Relaxed point defects in Ba2LuNbO6 (Fm-3m)

Each is one defect in a periodic cell, named by the atoms that it adds and removes. Nearby atoms may have rearranged, and its site needn't be the most stable one. Unless it was free, the lattice is the bulk crystal's, which may come from another functional.

One O vacancy (Ba12Lu6Nb6O35), relaxed in HSE06:
59
Lattice="8.377 4.1885 -4.1885 12.5655 -4.1885 -8.377 0 8.377 -8.377" pbc="T T T"
O 16.696 6.388 -16.754
O 14.784 8.464 -16.833
O 12.575 4.173 -14.791
Ba 10.463 6.296 -14.651
Ba 14.662 6.291 -14.655
O 16.821 4.181 -14.553
O 12.657 8.385 -14.548
O 12.628 1.982 -12.559
O 16.666 2.202 -12.553
Nb 8.383 4.187 -12.566
Lu 12.576 4.184 -12.562
Nb 16.757 4.184 -12.565
O 14.776 4.267 -12.618
O 8.468 6.177 -12.569
O 12.508 6.386 -12.574
Lu 8.387 8.373 -12.561
O 10.588 8.429 -12.644
O 8.387 10.602 -12.55
Nb 8.362 12.552 -12.552
O 10.378 4.116 -12.509
O 12.482 -0.003 -10.577
O 8.324 4.195 -10.581
O 4.131 8.377 -10.576
Ba 10.474 2.091 -10.469
Ba 14.663 2.096 -10.465
Ba 6.285 6.281 -10.468
Ba 10.475 6.277 -10.473
O 16.851 -0.001 -10.362
O 12.657 4.192 -10.366
O 8.44 8.371 -10.359
Ba 6.264 10.439 -10.439
O 10.595 4.267 -8.464
O 6.378 8.454 -8.454
O 12.695 -2.211 -8.357
Lu 12.573 -0.011 -8.372
O 8.468 1.982 -8.385
O 12.512 2.204 -8.383
Nb 4.191 4.188 -8.372
Lu 8.384 4.183 -8.366
O 4.256 6.176 -8.37
O 8.293 6.389 -8.374
Lu 4.187 8.371 -8.371
O 10.37 -0.102 -8.312
O 6.181 4.124 -8.275
O 8.32 0.009 -6.386
O 4.101 4.176 -6.39
Ba 6.274 2.086 -6.296
Ba 10.474 2.089 -6.291
Ba 2.1 6.254 -6.254
Ba 6.276 6.282 -6.282
O 8.506 4.168 -6.166
O 6.377 4.315 -4.315
Nb 4.194 0 -4.187
O 4.286 1.985 -4.187
Nb 0.002 4.18 -4.18
Lu 4.182 4.182 -4.182
O 6.19 -0.057 -4.116
O 1.979 4.119 -4.119
Ba 2.081 2.069 -2.069
